Relaxed structures from a DFT study of MoOCl3 adsorbed on Si-terminated Mo3Si(110)

They can include metastable forms and reference structures, such as a clean host or a free molecule. Learned potentials proposed many of the starting structures, and made any amorphous part.

A slab (Cl3Mo49OSi24), relaxed in rev-vdW-DF2 with the first 32 atoms held:
77
Lattice="11.9807 0 0 -3.9936 11.2955 0 0 0 25" pbc="T T F"
Si 5.99 0 6
Si 9.984 1.412 6
Si 1.997 2.824 6
Si 5.99 4.236 6
Si -1.997 5.648 6
Si 1.997 7.06 6
Si 5.99 8.472 6
Si -1.997 9.884 6
Mo 0.499 0.706 6.865
Mo 3.494 0.706 6.865
Mo -0.499 3.53 6.865
Mo 8.486 3.53 6.865
Mo 4.493 6.354 6.865
Mo 7.488 6.354 6.865
Mo 0.499 9.178 6.865
Mo 3.494 9.178 6.865
Mo 7.987 0.706 7.729
Mo 5.99 2.118 7.729
Mo 3.994 3.53 7.729
Mo 1.997 4.942 7.729
Mo 0 6.354 7.729
Mo -1.997 7.766 7.729
Mo 7.987 9.178 7.729
Mo 5.99 10.589 7.729
Mo 1.498 2.118 8.594
Mo 10.483 2.118 8.594
Mo 6.489 4.942 8.594
Mo 9.485 4.942 8.594
Mo 2.496 7.766 8.594
Mo 5.491 7.766 8.594
Mo -1.498 10.589 8.594
Mo 1.498 10.589 8.594
Si 0.017 0.011 9.437
Si 3.983 1.395 9.433
Si 7.995 2.84 9.436
Si -0.021 4.224 9.436
Si 3.999 5.656 9.431
Si 7.99 7.05 9.45
Si 3.987 9.873 9.434
Si -0.006 8.471 9.451
Mo 9.419 0.629 10.31
Mo 6.549 0.79 10.321
Mo 5.436 3.44 10.316
Mo 2.566 3.604 10.313
Mo 1.427 6.283 10.289
Mo -2.528 9.089 10.329
Mo 6.559 9.254 10.29
Mo -1.465 6.441 10.364
Mo 5.982 6.34 11.134
Mo 2.008 9.188 11.15
Mo 2.002 0.706 11.173
Mo 0.005 2.113 11.154
Mo 9.98 3.518 11.167
Mo 7.998 4.938 11.183
Mo 3.989 7.761 11.151
Mo -0.001 10.592 11.161
Mo 0.471 4.849 12.034
Mo 4.455 2.052 12.107
Mo 7.525 2.172 12.112
Mo 3.55 4.995 12.107
Mo 4.446 10.546 12.114
Mo 7.513 10.664 12.061
Mo 8.412 7.601 12.207
Mo -0.437 7.93 12.212
Si 1.975 6.951 12.64
Si 5.984 8.57 12.637
Si 6.024 0.052 12.697
Si 9.934 1.343 12.685
Si 2.054 2.887 12.684
Si 5.949 4.174 12.692
Si -2.103 9.822 12.708
Si -1.931 5.585 12.804
Mo -2.097 7.704 14.434
O -1.796 5.813 14.498
Cl 7.522 7.178 14.595
Cl 0.252 8.168 14.665
Cl -2.496 9.473 15.891

A slab (Cl3Mo49OSi24), relaxed in rev-vdW-DF2 with the first 32 atoms held:
77
Lattice="11.9807 0 0 -3.9936 11.2955 0 0 0 25" pbc="T T F"
Si 5.99 0 6
Si 9.984 1.412 6
Si 1.997 2.824 6
Si 5.99 4.236 6
Si -1.997 5.648 6
Si 1.997 7.06 6
Si 5.99 8.472 6
Si -1.997 9.884 6
Mo 0.499 0.706 6.865
Mo 3.494 0.706 6.865
Mo -0.499 3.53 6.865
Mo 8.486 3.53 6.865
Mo 4.493 6.354 6.865
Mo 7.488 6.354 6.865
Mo 0.499 9.178 6.865
Mo 3.494 9.178 6.865
Mo 7.987 0.706 7.729
Mo 5.99 2.118 7.729
Mo 3.994 3.53 7.729
Mo 1.997 4.942 7.729
Mo 0 6.354 7.729
Mo -1.997 7.766 7.729
Mo 7.987 9.178 7.729
Mo 5.99 10.589 7.729
Mo 1.498 2.118 8.594
Mo 10.483 2.118 8.594
Mo 6.489 4.942 8.594
Mo 9.485 4.942 8.594
Mo 2.496 7.766 8.594
Mo 5.491 7.766 8.594
Mo -1.498 10.589 8.594
Mo 1.498 10.589 8.594
Si 3.995 1.399 9.425
Si 7.994 2.83 9.435
Si -0.008 4.242 9.443
Si 3.986 5.677 9.45
Si 7.984 7.051 9.444
Si -0.006 8.467 9.434
Si -3.99 11.294 9.438
Si 3.999 9.867 9.454
Mo 9.424 0.628 10.31
Mo 5.441 3.434 10.304
Mo 2.562 3.602 10.303
Mo 1.442 6.311 10.344
Mo -1.421 6.451 10.342
Mo -2.537 9.072 10.309
Mo 6.573 0.74 10.351
Mo 6.499 9.272 10.362
Mo 1.989 0.715 11.144
Mo -0.001 2.117 11.148
Mo 5.979 6.322 11.125
Mo 1.977 9.199 11.077
Mo -0.04 10.587 11.102
Mo 9.979 3.53 11.164
Mo 8.003 4.941 11.155
Mo 3.977 7.755 11.236
Mo 4.467 2.04 12.09
Mo 7.548 2.18 12.078
Mo 0.435 4.829 12.074
Mo 3.568 4.935 12.093
Mo 8.478 7.671 12.11
Mo 7.516 10.667 12.12
Mo -0.3 7.954 12.264
Mo 4.368 10.525 12.312
Si 9.938 1.357 12.693
Si 2.053 2.865 12.681
Si 5.973 4.166 12.68
Si -1.898 5.743 12.713
Si -2.068 9.84 12.656
Si 5.936 0.052 12.763
Si 1.954 6.747 12.833
Si 6.22 8.514 12.788
O 4.524 8.545 13.163
Mo 2.479 9.032 13.653
Cl 0.223 8.928 14.606
Cl 4.027 10.593 14.906
Cl 2.817 6.905 15.053

A slab (Cl3Mo49OSi24), relaxed in rev-vdW-DF2 with the first 32 atoms held:
77
Lattice="11.9807 0 0 -3.9936 11.2955 0 0 0 25" pbc="T T F"
Si 5.99 0 6
Si 9.984 1.412 6
Si 1.997 2.824 6
Si 5.99 4.236 6
Si -1.997 5.648 6
Si 1.997 7.06 6
Si 5.99 8.472 6
Si -1.997 9.884 6
Mo 0.499 0.706 6.865
Mo 3.494 0.706 6.865
Mo -0.499 3.53 6.865
Mo 8.486 3.53 6.865
Mo 4.493 6.354 6.865
Mo 7.488 6.354 6.865
Mo 0.499 9.178 6.865
Mo 3.494 9.178 6.865
Mo 7.987 0.706 7.729
Mo 5.99 2.118 7.729
Mo 3.994 3.53 7.729
Mo 1.997 4.942 7.729
Mo 0 6.354 7.729
Mo -1.997 7.766 7.729
Mo 7.987 9.178 7.729
Mo 5.99 10.589 7.729
Mo 1.498 2.118 8.594
Mo 10.483 2.118 8.594
Mo 6.489 4.942 8.594
Mo 9.485 4.942 8.594
Mo 2.496 7.766 8.594
Mo 5.491 7.766 8.594
Mo -1.498 10.589 8.594
Mo 1.498 10.589 8.594
Si 7.996 2.836 9.409
Si 0.01 4.222 9.425
Si 4.01 5.664 9.449
Si 7.973 7.056 9.435
Si 0.003 8.477 9.412
Si -0.005 0.025 9.453
Si 3.991 1.416 9.469
Si 3.998 9.889 9.452
Mo 6.518 0.762 10.286
Mo 5.461 3.445 10.328
Mo 2.575 3.597 10.319
Mo 1.439 6.266 10.319
Mo -1.435 6.455 10.314
Mo -2.566 9.101 10.319
Mo 6.521 9.281 10.327
Mo 9.41 0.647 10.37
Mo 10.025 3.587 11.087
Mo 1.974 9.134 11.144
Mo -0.033 10.555 11.134
Mo 1.995 0.707 11.178
Mo 0.012 2.14 11.184
Mo 8.003 4.974 11.155
Mo 5.997 6.362 11.178
Mo 4.002 7.779 11.174
Mo 7.58 2.273 12.026
Mo 0.465 4.879 12.118
Mo 3.579 5.012 12.089
Mo 8.445 7.718 12.116
Mo -0.461 7.818 12.11
Mo 7.537 10.68 12.121
Mo 4.492 2.01 12.245
Mo 4.37 10.465 12.214
Si 1.936 11.237 12.624
Si 10.019 1.383 12.749
Si 2.084 2.906 12.689
Si -1.945 5.705 12.687
Si 1.963 6.978 12.69
Si 6.053 8.552 12.703
Si -2.045 9.825 12.698
Si 5.987 4.21 12.776
O 8.873 2.094 13.796
Mo 6.891 1.578 14.222
Cl 4.469 1.514 14.777
Cl 4.039 10.77 14.768
Cl 6.537 3.929 15.068

A slab (Cl3Mo49OSi24), relaxed in rev-vdW-DF2 with the first 32 atoms held:
77
Lattice="11.9807 0 0 -3.9936 11.2955 0 0 0 25" pbc="T T F"
Si 5.99 0 6
Si 9.984 1.412 6
Si 1.997 2.824 6
Si 5.99 4.236 6
Si -1.997 5.648 6
Si 1.997 7.06 6
Si 5.99 8.472 6
Si -1.997 9.884 6
Mo 0.499 0.706 6.865
Mo 3.494 0.706 6.865
Mo -0.499 3.53 6.865
Mo 8.486 3.53 6.865
Mo 4.493 6.354 6.865
Mo 7.488 6.354 6.865
Mo 0.499 9.178 6.865
Mo 3.494 9.178 6.865
Mo 7.987 0.706 7.729
Mo 5.99 2.118 7.729
Mo 3.994 3.53 7.729
Mo 1.997 4.942 7.729
Mo 0 6.354 7.729
Mo -1.997 7.766 7.729
Mo 7.987 9.178 7.729
Mo 5.99 10.589 7.729
Mo 1.498 2.118 8.594
Mo 10.483 2.118 8.594
Mo 6.489 4.942 8.594
Mo 9.485 4.942 8.594
Mo 2.496 7.766 8.594
Mo 5.491 7.766 8.594
Mo -1.498 10.589 8.594
Mo 1.498 10.589 8.594
Si 11.966 0.01 9.445
Si 3.992 1.391 9.434
Si 0.003 4.234 9.413
Si 4.004 5.657 9.434
Si 7.972 7.05 9.439
Si 0.005 8.48 9.426
Si 3.991 9.887 9.442
Si 7.993 2.822 9.454
Mo 6.593 0.776 10.348
Mo 5.457 3.422 10.305
Mo 2.557 3.617 10.309
Mo 1.438 6.271 10.311
Mo -1.438 6.443 10.311
Mo -2.588 9.11 10.314
Mo 6.514 9.289 10.329
Mo 9.409 0.639 10.376
Mo 0.037 2.147 11.123
Mo 9.999 3.585 11.12
Mo 5.979 6.342 11.14
Mo -0.019 10.569 11.129
Mo 1.99 0.697 11.157
Mo 7.979 4.928 11.17
Mo 3.991 7.76 11.16
Mo 1.994 9.168 11.156
Mo 4.423 2.033 12.064
Mo 0.458 4.883 12.1
Mo 3.535 4.997 12.109
Mo 8.432 7.68 12.09
Mo -0.456 7.821 12.1
Mo 7.598 10.7 12.187
Mo 7.552 2.193 12.348
Mo 4.36 10.407 12.276
Si 10.085 1.527 12.629
Si 5.929 0.042 12.651
Si 2.041 2.889 12.686
Si 5.914 4.184 12.663
Si -1.953 5.715 12.688
Si 1.951 6.992 12.687
Si 6.067 8.478 12.666
Si -2.023 9.793 12.682
O 4.364 10.526 14.313
Mo 9.181 0.773 14.685
Cl 7.414 10.958 14.703
Cl 7.289 2.19 14.829
Cl 9.893 1.676 16.694

A slab (Cl3Mo49OSi24), relaxed in rev-vdW-DF2 with the first 32 atoms held:
77
Lattice="11.9807 0 0 -3.9936 11.2955 0 0 0 25" pbc="T T F"
Si 5.99 0 6
Si 9.984 1.412 6
Si 1.997 2.824 6
Si 5.99 4.236 6
Si -1.997 5.648 6
Si 1.997 7.06 6
Si 5.99 8.472 6
Si -1.997 9.884 6
Mo 0.499 0.706 6.865
Mo 3.494 0.706 6.865
Mo -0.499 3.53 6.865
Mo 8.486 3.53 6.865
Mo 4.493 6.354 6.865
Mo 7.488 6.354 6.865
Mo 0.499 9.178 6.865
Mo 3.494 9.178 6.865
Mo 7.987 0.706 7.729
Mo 5.99 2.118 7.729
Mo 3.994 3.53 7.729
Mo 1.997 4.942 7.729
Mo 0 6.354 7.729
Mo -1.997 7.766 7.729
Mo 7.987 9.178 7.729
Mo 5.99 10.589 7.729
Mo 1.498 2.118 8.594
Mo 10.483 2.118 8.594
Mo 6.489 4.942 8.594
Mo 9.485 4.942 8.594
Mo 2.496 7.766 8.594
Mo 5.491 7.766 8.594
Mo -1.498 10.589 8.594
Mo 1.498 10.589 8.594
Si 0.017 0.012 9.446
Si 3.981 1.408 9.429
Si 7.99 2.829 9.412
Si 0.002 4.245 9.449
Si 0.005 8.481 9.423
Si 4.005 9.868 9.424
Si 3.988 5.674 9.452
Si 7.984 7.06 9.459
Mo 9.429 0.615 10.317
Mo 6.556 0.804 10.313
Mo 5.423 3.451 10.314
Mo 2.528 3.637 10.321
Mo -1.472 6.423 10.305
Mo -2.532 9.086 10.326
Mo 6.576 9.241 10.324
Mo 1.409 6.298 10.378
Mo 9.962 3.483 11.135
Mo 7.958 4.912 11.132
Mo 2.039 9.235 11.094
Mo 2.007 0.719 11.163
Mo 0.011 2.129 11.168
Mo 5.995 6.358 11.177
Mo 4.007 7.785 11.179
Mo 0.025 10.623 11.151
Mo 4.455 2.065 12.111
Mo 7.528 2.169 12.105
Mo 3.553 5.028 12.112
Mo -0.417 7.922 12.092
Mo 4.463 10.53 12.121
Mo 7.565 10.666 12.096
Mo 0.368 4.797 12.22
Mo 8.461 7.617 12.269
Si 9.917 5.554 12.642
Si 6.044 0.056 12.69
Si 9.949 1.334 12.689
Si 2.068 2.895 12.695
Si 5.946 4.173 12.692
Si 2.053 7.015 12.739
Si 6.07 8.553 12.693
Si -2.029 9.841 12.698
O 0.912 7.681 13.802
Mo -1.053 7.125 14.297
Cl 0.119 5.037 14.757
Cl 8.442 7.139 14.756
Cl -1.111 8.833 15.875
